Relaxed crystal structures

PdAs (Fm-3m), relaxed in PBEsol:
{"group": "Fm-3m", "cell": {"a": 5.15}, "sites": [["Pd", "4a", 0, 0, 0], ["As", "4b", 0.5, 0.5, 0.5]]}

PdAs (Pm-3m), relaxed in r2SCAN:
{"group": "Pm-3m", "cell": {"a": 3.183}, "sites": [["Pd", "1a", 0, 0, 0], ["As", "1b", 0.5, 0.5, 0.5]]}
